Relaxed structures: amorphous Sb20Ge16Te64

A learned potential made each cell by melting and quenching, and DFT then relaxed it at 0 K.

A cell of the glass, with its volume free (16 Ge, 20 Sb and 64 Te atoms), relaxed in r2SCAN+rVV10:
100
Lattice="15.0843 0 0 0 15.0843 0 0 0 15.0843" pbc="T T T"
Te 0.532 14.018 0.034
Te 2.454 2.794 0.26
Sb 6.768 12.351 0.263
Sb 5.77 1.815 0.351
Te 8.329 0.477 0.537
Sb 11.532 5.529 0.701
Te 12.491 8.935 1.113
Te 13.792 1.191 1.245
Te 6.421 9.657 1.153
Ge 0.473 3.204 1.809
Te 14.42 5.601 1.841
Te 14.453 10.864 1.759
Te 11.43 2.898 1.94
Te 9.375 12.022 1.936
Te 4.777 14.839 2.107
Te 3.362 11.01 2.427
Te 3.518 6.137 2.551
Sb 3.964 3.467 3.226
Te 7.125 3.591 3.171
Te 9.708 6.866 3.155
Sb 1.257 9.339 3.323
Sb 10.964 9.345 3.647
Te 11.714 13.947 3.725
Te 0.357 13.977 3.845
Sb 7.355 0.465 4.148
Te 1.124 2.925 4.341
Te 7.948 12.619 4.333
Te 6.701 7.741 4.412
Sb 14.773 5.632 4.816
Ge 13.526 0.587 4.965
Ge 2.763 6.469 5.104
Sb 13.627 12.198 5.13
Sb 2.795 15.028 5.12
Ge 6.785 5.192 5.188
Te 13.301 8.319 5.237
Te 12.377 4.07 5.373
Te 9.558 1.352 5.738
Te 4.422 8.452 5.856
Te 1.232 10.629 5.894
Te 3.505 12.341 5.871
Ge 10.121 13.715 5.944
Te 4.376 4.371 6.014
Sb 10.581 6.586 6.084
Te 9.117 9.2 6.254
Te 5.657 0.011 6.391
Te 8.426 4.938 7.171
Te 13.181 14.099 7.249
Te 2.057 0.986 7.682
Ge 6.674 2.289 7.661
Te 0.59 4.982 7.729
Te 11.169 10.58 7.674
Ge 13.127 4.392 7.881
Ge 4.521 10.396 8.342
Sb 14.494 7.81 8.39
Sb 0.91 13.664 8.488
Te 7.352 12.286 8.702
Te 8.818 1.044 8.787
Te 11.835 6.446 8.91
Te 2.526 8.518 9.055
Te 5.16 6.096 9.191
Te 12.648 2.245 9.267
Te 14.088 10.603 9.413
Te 4.946 2.262 9.737
Te 8.485 8.242 9.704
Ge 5.828 8.62 9.83
Sb 9.626 11.053 10.038
Te 3.262 12.27 10.108
Sb 0.177 2.369 10.28
Ge 1.441 10.428 10.466
Te 11.277 13.671 10.544
Te 8.897 4.185 10.65
Ge 6.25 4.269 10.767
Te 0.104 6.491 10.847
Sb 6.352 13.39 11.121
Te 0.371 14.732 11.112
Te 7.962 0.636 11.565
Sb 3.428 6.423 12.013
Te 8.873 6.606 12.055
Sb 13.157 12.122 12.098
Te 11.598 9.716 12.342
Te 5.171 8.657 12.407
Te 11.175 1.715 12.772
Te 7.899 11.637 12.788
Ge 10.002 14.276 12.908
Te 14.93 3.405 13.069
Te 12.629 5.041 13.115
Te 1.009 10.388 13.075
Te 4.469 0.637 13.193
Te 5.386 4.645 13.21
Sb 14.654 7.84 13.27
Ge 13.697 0.729 13.582
Te 4.138 12.184 13.827
Te 1.859 6.595 14.45
Te 12.408 13.294 14.642
Te 8.8 4.817 14.78
Te 8.634 8.561 14.763
Ge 10.596 10.466 14.771
Ge 9.866 2.457 14.908
Sb 3.499 9.662 14.958
Ge 3.165 14.356 15.077

A cell of the glass, with its volume free (16 Ge, 20 Sb and 64 Te atoms), relaxed in r2SCAN+rVV10:
100
Lattice="15.0846 0 0 0 15.0846 0 0 0 15.0846" pbc="T T T"
Te 5.668 5.838 0.514
Te 11.381 7.716 0.469
Te 7.26 9.376 0.536
Te 3.225 2.006 0.808
Te 7.319 1.962 0.766
Te 1.554 6.109 0.863
Sb 9.4 11.426 1.008
Ge 10.927 5.26 1.332
Te 12.405 12.461 1.363
Te 1.313 13.199 1.646
Te 5.672 13.104 1.751
Te 14.344 8.678 2.012
Te 3.337 9.779 1.966
Ge 6.947 4.243 2.116
Te 13.197 4.185 2.112
Te 12.492 0.04 2.257
Te 8.896 0.359 2.718
Ge 5.075 1.317 2.779
Te 10.285 9.147 2.752
Sb 0.639 0.537 3.115
Te 9.12 5.252 3.245
Ge 1.347 9.111 3.52
Sb 12.755 10.531 3.513
Sb 3.37 12.408 3.45
Ge 7.122 13.786 3.805
Te 5.312 3.743 4.051
Te 5.598 8.758 4.35
Te 3.101 0.333 4.534
Te 8.577 11.572 4.569
Te 2.078 6.864 4.684
Te 11.519 2.962 4.951
Te 0.36 3.408 5.06
Te 0.822 11.056 5.118
Te 12.685 6.889 5.24
Te 14.385 14.357 5.305
Sb 8.904 1.902 5.489
Ge 7.351 9.612 6.026
Te 6.09 14.736 5.965
Te 10.24 14.577 6.157
Sb 4.035 7.849 6.524
Sb 13.626 1.766 6.638
Sb 2.65 2.939 6.827
Te 11.307 9.723 6.762
Sb 15.034 5.958 6.932
Ge 8.051 13.044 7.042
Te 8.73 7.606 7.242
Te 6.956 5.417 7.449
Sb 11.315 5.585 7.383
Te 2.479 10.136 7.471
Sb 2.124 13.913 7.483
Te 6.166 10.754 8.061
Te 9.273 2.929 8.317
Te 14.706 8.574 8.324
Te 2.457 5.233 8.531
Ge 12.142 7.918 8.533
Te 1.185 1.261 8.601
Te 10.244 11.532 8.656
Ge 10.338 0.488 8.762
Te 13.418 4.339 8.844
Te 5.326 2.403 8.867
Te 0.225 12.392 8.98
Te 12.724 14.367 8.967
Te 4.217 13.707 9.509
Te 8.09 14.332 9.55
Sb 8.265 9.776 9.823
Sb 5.375 5.007 10.021
Ge 7.59 1.874 10.241
Te 3.249 9.118 10.169
Ge 3.508 0.888 10.882
Te 11.251 8.598 10.894
Sb 0.716 8.074 11.03
Te 9.873 6.141 11.068
Sb 13.422 0.847 11.24
Sb 2.142 11.981 11.168
Te 10.715 1.488 11.635
Te 1.069 3.732 11.622
Te 7.433 11.84 11.791
Te 6.025 7.84 11.992
Te 7.366 4.168 12.09
Ge 11.797 4.496 12.232
Te 14.835 10.442 12.227
Sb 10.509 12.979 12.294
Te 1.507 14.594 12.535
Te 3.556 4.454 12.641
Te 5.584 0.401 12.719
Ge 6.241 10.079 13.347
Te 13.164 13.892 13.277
Te 13.219 6.633 13.371
Te 3.927 11.329 13.714
Sb 7.829 6.561 13.79
Te 10.915 10.57 13.826
Te 14.91 2.722 13.919
Te 2.477 7.701 13.904
Ge 5.275 2.777 14.052
Te 10.098 3.894 14.376
Te 9.247 14.251 14.489
Sb 11.601 0.886 14.665
Sb 3.494 14.504 14.655
Ge 1.614 10.126 14.818
Ge 14.426 5.031 15.031

A cell of the glass, with its volume free (16 Ge, 20 Sb and 64 Te atoms), relaxed in r2SCAN+rVV10:
100
Lattice="15.0317 0 0 0 15.0317 0 0 0 15.0317" pbc="T T T"
Te 7.18 7.122 0.041
Te 6.336 11.422 0.074
Te 14.698 12.34 0.13
Sb 14.095 3.885 0.275
Te 3.479 10.32 0.326
Te 5.332 14.952 0.278
Ge 7.926 0.223 0.527
Sb 1.927 4.89 0.574
Te 0.937 8.685 0.881
Te 12.098 10.012 1.26
Te 13.32 6.258 1.584
Sb 10.296 12.322 1.952
Te 10.512 6.215 2.367
Te 4.323 6.532 2.445
Te 8.436 10.185 2.544
Te 12.657 14.588 2.502
Te 2.108 13.923 2.639
Sb 0.39 1.318 2.74
Te 2.517 3.301 2.846
Sb 4.588 9.613 2.865
Sb 14.574 10.363 2.919
Sb 10.999 1.813 2.972
Ge 4.708 14.836 3.047
Te 8.549 14.856 3.001
Ge 10.745 8.903 3.493
Te 13.381 3.502 4.045
Te 5.46 12.394 4.022
Te 7.879 6.239 4.09
Te 6.623 2.414 4.522
Te 2.287 9.868 4.45
Te 13.408 8.228 4.667
Te 10.762 11.614 4.764
Ge 3.968 6.15 4.951
Sb 9.259 4.037 5.306
Te 0.39 0.321 5.433
Te 1.41 5.845 5.439
Ge 3.22 12.303 5.545
Te 11.005 0.598 5.575
Te 8.859 8.367 5.748
Te 13.371 12.153 5.659
Ge 2.613 2.364 5.908
Ge 13.313 1.817 6.064
Te 11.727 5.615 6.053
Te 5.012 4.025 6.197
Te 5.036 7.999 6.443
Te 3.913 0.136 6.747
Ge 13.001 9.789 6.862
Te 8 13.742 7.003
Sb 6.528 1.118 7.347
Ge 9.926 6.691 7.548
Ge 1.564 7.28 7.622
Te 1.14 9.871 7.636
Te 10.36 10.338 7.675
Te 8.271 4.701 7.912
Te 1.369 3.409 8.144
Te 4.389 11.4 8.054
Te 11.48 14.43 8.426
Ge 9.757 1.62 8.491
Sb 13.624 1.367 8.742
Te 3.881 6.956 8.818
Te 0.529 13.168 8.791
Ge 6.466 12.828 8.914
Te 14.57 6.401 9.017
Te 11.743 3.446 9.184
Ge 3.249 13.6 9.425
Te 10.619 8.246 9.522
Sb 14.039 9.166 9.468
Te 5.806 0.072 10.161
Te 5.408 3.557 10.383
Te 1.59 1.894 10.5
Te 7.123 7.317 10.542
Te 7.713 11.342 10.707
Te 8.866 1.419 11.153
Sb 10.575 13.984 11.208
Te 2.094 6.151 11.366
Te 12.37 11.421 11.44
Sb 14.879 12.696 11.487
Ge 3.139 3.679 11.589
Sb 5.355 9.247 11.575
Te 12.964 0.389 11.698
Te 1.098 9.919 11.706
Te 9.58 5.302 11.774
Ge 11.111 3.025 11.956
Te 3.579 12.4 12.051
Te 13.736 4.509 12.477
Sb 6.482 5.345 12.456
Te 12.858 7.113 12.542
Sb 6.238 13.168 12.713
Te 4.06 7.034 13.199
Te 9.64 9.61 13.159
Ge 7.087 9.325 13.673
Sb 14.186 9.606 13.78
Te 3.523 3.078 14.095
Te 9.319 13.528 14.142
Sb 10.053 6.933 14.162
Te 0.42 1.06 14.349
Sb 12.89 14.741 14.627
Te 8.308 2.685 14.846
Sb 2.107 13.76 14.784
Te 11.129 2.58 14.885

A cell of the glass, with its volume free (16 Ge, 20 Sb and 64 Te atoms), relaxed in r2SCAN+rVV10:
100
Lattice="15.0441 0 0 0 15.0441 0 0 0 15.0441" pbc="T T T"
Te 14.819 12.436 0.134
Ge 7.524 9.847 0.387
Te 6.182 14.864 0.414
Te 13.416 1.452 0.745
Sb 5.625 2.612 0.696
Te 6.643 6.276 1.18
Sb 11.675 11.159 1.34
Sb 9.195 1.023 1.4
Te 3.412 11.642 1.424
Te 2.374 0.385 1.54
Te 14.017 5.748 1.505
Te 10.402 6.229 1.467
Te 5.429 8.768 1.656
Ge 2.919 6.467 1.926
Te 1.33 4.145 2.04
Sb 0.811 10.035 2.265
Te 9.06 10.543 2.376
Te 7.882 3.279 2.475
Sb 6.415 12.983 2.594
Sb 14.864 14.33 2.643
Te 11.589 2.063 2.889
Ge 11.984 4.829 2.903
Te 3.933 2.822 2.967
Te 13.006 9.239 3.07
Te 12.028 13.306 3.169
Te 4.987 5.437 3.573
Te 8.707 14.333 3.738
Te 2.163 8.166 3.977
Te 4.564 14.192 4.333
Te 0.911 12.146 4.432
Te 14.657 6.762 4.843
Te 8.21 6.999 5.047
Te 14.547 1.114 5.101
Te 6.009 10.65 5.095
Sb 7.159 1.362 5.219
Sb 13.246 11.473 5.232
Te 12.105 5.423 5.428
Te 9.749 2.587 5.568
Te 10.025 10.989 6.257
Te 2.264 4.181 6.383
Ge 5.72 12.915 6.364
Ge 13.668 14.013 6.499
Te 6.123 3.807 7.004
Sb 8.685 4.946 6.991
Sb 7.198 8.864 7.007
Te 3.597 0.673 7.108
Sb 11.215 8.525 7.194
Te 0.758 6.32 7.304
Te 7.579 14.467 7.343
Te 4.687 7.496 7.421
Sb 0.818 2.041 7.606
Te 11.342 14.827 7.634
Te 13.759 9.544 7.682
Te 2.213 11.221 7.761
Ge 3.936 13.193 8.068
Te 13.373 3.173 8.291
Sb 11.18 12.037 8.742
Ge 3.957 9.561 8.796
Te 15.032 14.129 8.809
Te 6.076 10.897 9.446
Ge 4.192 1.244 9.59
Te 9.932 2.696 9.705
Sb 12.978 0.835 9.814
Te 6.542 2.474 9.816
Te 7.482 6.379 9.832
Te 10.073 9.238 9.832
Te 3.339 5.117 10.032
Te 8.96 12.971 10.325
Te 4.678 13.923 10.482
Te 2.123 2.62 10.608
Te 11.993 5.713 10.579
Ge 9.505 5.016 10.876
Te 0.768 7.748 11.013
Sb 12.538 8.456 11.048
Ge 3.03 9.085 11.013
Ge 5.754 4.731 11.376
Te 12.915 12.15 11.499
Sb 7.055 9.168 11.775
Sb 9.77 0.709 11.976
Te 2.51 11.341 12.182
Te 0.708 0.151 12.294
Te 6.962 0.954 12.35
Te 4.739 7.636 12.44
Sb 10.253 11.563 12.457
Te 14.902 4.314 12.607
Ge 2.03 5.876 12.596
Ge 0.137 9.777 13.036
Te 3.821 2.649 13.285
Te 8.598 4.504 13.267
Sb 13.252 14.265 13.523
Te 6.529 11.437 13.6
Te 10.631 2.757 13.927
Te 12.521 8.491 13.881
Te 8.434 7.766 14.173
Sb 1.102 2.293 14.366
Ge 12.15 5.758 14.425
Ge 3.8 9.881 14.374
Te 10.162 13.641 14.369
Ge 2.379 13.44 14.66
Te 1.509 8.249 14.87

A cell of the glass, with its volume free (16 Ge, 20 Sb and 64 Te atoms), relaxed in r2SCAN+rVV10:
100
Lattice="15.1669 0 0 0 15.1669 0 0 0 15.1669" pbc="T T T"
Te 1.768 11.493 0.237
Te 4.931 12.118 0.302
Te 13.776 3.542 0.456
Te 8.454 10.548 0.771
Te 2.658 4.685 1.126
Te 11.153 13.203 1.094
Te 11.076 5.714 1.192
Te 8.42 6.629 1.249
Te 3.314 14.989 1.322
Te 5.326 7.887 1.612
Sb 14.709 8.142 1.646
Te 6.761 1.595 1.785
Te 14.509 14.688 2.104
Te 10.699 2.201 2.154
Ge 6.733 11.937 2.411
Sb 15.094 2.307 2.615
Te 13.885 10.697 2.73
Ge 1.254 11.434 2.866
Ge 10.212 14.855 2.911
Te 7.587 14.514 3.344
Sb 4.426 2.287 3.423
Sb 8.355 8.339 3.543
Te 5.879 4.718 3.706
Te 14.398 6.282 3.732
Te 11.075 8.935 3.856
Te 2.176 9.266 3.987
Te 12.664 2.696 4.077
Ge 8.786 4.483 4.126
Sb 4.843 10.244 4.172
Sb 1.491 13.761 4.229
Sb 11.605 6.213 4.299
Te 4.373 12.928 4.836
Te 3.653 6 4.936
Te 8.533 11.526 5.003
Te 11.642 14.653 5.117
Te 8.411 6.561 5.8
Te 8.853 2.484 5.854
Te 5.055 1.2 5.96
Te 15.141 12.285 6.017
Te 0.105 1.299 6.068
Ge 10.048 13.083 6.403
Te 14.506 8.355 6.642
Ge 6.438 3.503 6.728
Te 5.421 9.259 6.859
Ge 13.849 14.373 7.141
Sb 2.811 8.176 7.161
Te 3.232 4.351 7.305
Te 12.132 7.077 7.268
Sb 6.469 12.31 7.35
Ge 11.649 2.801 7.419
Sb 2.176 0.113 7.629
Te 8.297 14.555 7.734
Sb 9.815 9.561 8.083
Te 11.584 11.789 8.089
Te 14.189 3.699 8.529
Te 2.027 10.546 8.671
Te 10.108 4.569 8.881
Sb 14.534 9.566 9.23
Te 11.444 0.73 9.283
Te 6.942 2.47 9.348
Te 6.382 6.676 9.261
Te 4.545 13.504 9.286
Sb 3.568 6.378 9.366
Te 2.644 2.173 9.471
Te 0.131 14.221 9.479
Te 7.769 10.949 9.642
Sb 12.582 5.471 10.033
Ge 9.367 13.234 10.088
Te 10.999 8.518 10.508
Ge 4.793 0.829 10.613
Te 0.341 7.256 10.576
Sb 13.833 1.441 10.665
Ge 6.497 4.617 10.817
Te 3.942 9.613 10.909
Sb 9.791 2.772 11.226
Te 7.433 14.453 11.706
Ge 5.451 12.558 11.759
Te 4.155 4.142 11.996
Ge 1.696 8.948 12.091
Te 0.304 11.174 12.146
Te 12.248 3.681 12.367
Te 3.262 14.128 12.463
Te 8.321 4.894 12.633
Te 9.553 9.498 12.621
Te 10.941 12.024 12.586
Te 13.272 14.316 12.589
Te 5.998 8.499 12.751
Te 1.348 1.815 13.276
Te 9.657 1.048 14.015
Te 5.693 2.599 13.956
Sb 8.895 13.436 14.085
Ge 3.659 0.946 14.172
Sb 0.868 4.456 14.178
Te 2.143 7.855 14.383
Sb 4.499 6.267 14.483
Te 14.209 10.893 14.746
Sb 12.321 0.41 14.947
Ge 6.061 9.762 15.078
Ge 1.073 14.238 15.062
Te 12.455 7.818 15.15
